Relaxed surfaces of MgCr2Te3 (P63/mmc)

Miller indices refer to the conventional cell with roughly a = 4.1 Å, c = 19.2 Å. A slab's termination, or an adsorbate's site, needn't be the most stable one. Unless it was free, the lattice is the bulk crystal's, which may come from another functional.

A (10-10) slab (8 Cr, 4 Mg and 12 Te atoms, net moment 32 μB), relaxed in RPBE:
24
Lattice="4.2342 0 0 0 19.6737 0 0 0 20.4315" pbc="T T F"
Te 0 4.918 7.185
Te 0 11.723 7.162
Te 0 17.787 7.162
Cr 2.117 3.416 8.447
Cr 2.117 6.421 8.447
Mg 2.117 10.128 8.454
Mg 2.117 19.382 8.454
Cr 2.117 13.061 8.588
Cr 2.117 16.449 8.588
Te 0 1.715 9.323
Te 0 8.122 9.323
Te 0 14.755 9.517
Te 2.117 4.918 10.915
Te 2.117 11.552 11.109
Te 2.117 17.958 11.109
Cr 0 3.224 11.844
Cr 0 6.612 11.844
Mg 0 0.292 11.978
Mg 0 9.545 11.978
Cr 0 13.253 11.985
Cr 0 16.258 11.985
Te 2.117 14.755 13.246
Te 2.117 1.887 13.27
Te 2.117 7.95 13.27

A (10-10) slab with H added as an adsorbate (16 Cr, 1 H, 8 Mg and 24 Te atoms, net moment 63 μB), relaxed in RPBE with the first 24 atoms held:
49
Lattice="8.4684 0 0 0 19.6737 0 0 0 20.4315" pbc="T T F"
Te 0 4.918 5.935
Te 4.234 4.918 5.935
Te 0 11.723 5.912
Te 4.234 11.723 5.912
Te 0 17.787 5.912
Te 4.234 17.787 5.912
Cr 2.117 3.416 7.197
Cr 6.351 3.416 7.197
Cr 2.117 6.421 7.197
Cr 6.351 6.421 7.197
Mg 2.117 10.128 7.204
Mg 6.351 10.128 7.204
Mg 2.117 19.382 7.204
Mg 6.351 19.382 7.204
Cr 2.117 13.061 7.338
Cr 6.351 13.061 7.338
Cr 2.117 16.449 7.338
Cr 6.351 16.449 7.338
Te 0 1.715 8.073
Te 4.234 1.715 8.073
Te 0 8.122 8.073
Te 4.234 8.122 8.073
Te 0 14.755 8.267
Te 4.234 14.755 8.267
Te 2.163 4.918 9.607
Te 6.306 4.918 9.607
Te 2.112 11.524 9.871
Te 6.356 11.524 9.871
Te 2.112 17.986 9.871
Te 6.356 17.986 9.871
Cr 4.234 3.236 10.582
Cr 4.234 6.601 10.582
Mg 4.234 0.307 10.726
Mg 0 0.4 10.715
Mg 0 9.437 10.715
Mg 4.234 9.53 10.726
Cr 4.234 13.248 10.714
Cr 0 13.25 10.722
Cr 0 16.26 10.722
Cr 4.234 16.262 10.714
Cr 0 3.421 10.776
Cr 0 6.416 10.776
H 0 4.918 11.76
Te 2.131 1.944 12.031
Te 6.338 1.944 12.031
Te 2.131 7.893 12.031
Te 6.338 7.893 12.031
Te 2.12 14.755 11.973
Te 6.348 14.755 11.973

A (10-10) slab with CO added as an adsorbate (1 C, 16 Cr, 8 Mg, 1 O and 24 Te atoms, net moment 60 μB), relaxed in RPBE with the first 24 atoms held:
50
Lattice="8.4684 0 0 0 19.6737 0 0 0 20.4315" pbc="T T F"
Te 0 4.918 5.935
Te 4.234 4.918 5.935
Te 0 11.723 5.912
Te 4.234 11.723 5.912
Te 0 17.787 5.912
Te 4.234 17.787 5.912
Cr 2.117 3.416 7.197
Cr 6.351 3.416 7.197
Cr 2.117 6.421 7.197
Cr 6.351 6.421 7.197
Mg 2.117 10.128 7.204
Mg 6.351 10.128 7.204
Mg 2.117 19.382 7.204
Mg 6.351 19.382 7.204
Cr 2.117 13.061 7.338
Cr 6.351 13.061 7.338
Cr 2.117 16.449 7.338
Cr 6.351 16.449 7.338
Te 0 1.715 8.073
Te 4.234 1.715 8.073
Te 0 8.122 8.073
Te 4.234 8.122 8.073
Te 0 14.755 8.267
Te 4.234 14.755 8.267
Te 2.099 4.881 9.669
Te 6.369 4.881 9.669
Te 2.123 17.897 9.788
Te 6.345 17.897 9.788
Te 2.085 11.578 9.884
Te 6.383 11.577 9.884
Cr 0 3.046 10.566
Cr 4.234 3.196 10.577
Cr 0 6.584 10.586
Cr 4.234 6.59 10.561
Mg 4.234 0.229 10.722
Mg 0 9.535 10.726
Mg 4.234 9.55 10.715
Cr 4.234 13.263 10.694
Cr 0 13.412 10.707
Cr 4.234 16.272 10.664
Cr 0 16.419 10.88
Mg 0 0.036 11.606
Te 2.121 7.923 11.996
Te 6.347 7.922 11.997
Te 2.146 14.822 11.96
Te 6.322 14.821 11.961
Te 2.165 1.892 12.062
Te 6.303 1.892 12.062
C 0 17.421 12.303
O 0 18.303 13.164

A (10-10) slab (16 Cr, 8 Mg and 24 Te atoms, net moment 64 μB), relaxed in RPBE with the first 24 atoms held:
48
Lattice="8.4684 0 0 0 19.6737 0 0 0 20.4315" pbc="T T F"
Te 0 4.918 5.935
Te 4.234 4.918 5.935
Te 0 11.723 5.912
Te 4.234 11.723 5.912
Te 0 17.787 5.912
Te 4.234 17.787 5.912
Cr 2.117 3.416 7.197
Cr 6.351 3.416 7.197
Cr 2.117 6.421 7.197
Cr 6.351 6.421 7.197
Mg 2.117 10.128 7.204
Mg 6.351 10.128 7.204
Mg 2.117 19.382 7.204
Mg 6.351 19.382 7.204
Cr 2.117 13.061 7.338
Cr 6.351 13.061 7.338
Cr 2.117 16.449 7.338
Cr 6.351 16.449 7.338
Te 0 1.715 8.073
Te 4.234 1.715 8.073
Te 0 8.122 8.073
Te 4.234 8.122 8.073
Te 0 14.755 8.267
Te 4.234 14.755 8.267
Te 2.117 4.916 9.662
Te 6.352 4.916 9.662
Te 2.117 11.543 9.864
Te 6.351 11.543 9.864
Te 2.117 17.968 9.863
Te 6.351 17.968 9.863
Cr 0 3.223 10.593
Cr 4.234 3.226 10.595
Cr 0 6.607 10.593
Cr 4.234 6.607 10.591
Mg 0 0.293 10.731
Mg 4.234 0.295 10.725
Mg 0 9.539 10.723
Mg 4.234 9.539 10.723
Cr 0 13.256 10.729
Cr 4.234 13.256 10.729
Cr 0 16.257 10.73
Cr 4.234 16.256 10.729
Te 2.117 1.899 12.023
Te 6.351 1.899 12.023
Te 2.117 7.934 12.019
Te 6.351 7.934 12.019
Te 2.117 14.757 11.99
Te 6.351 14.757 11.99
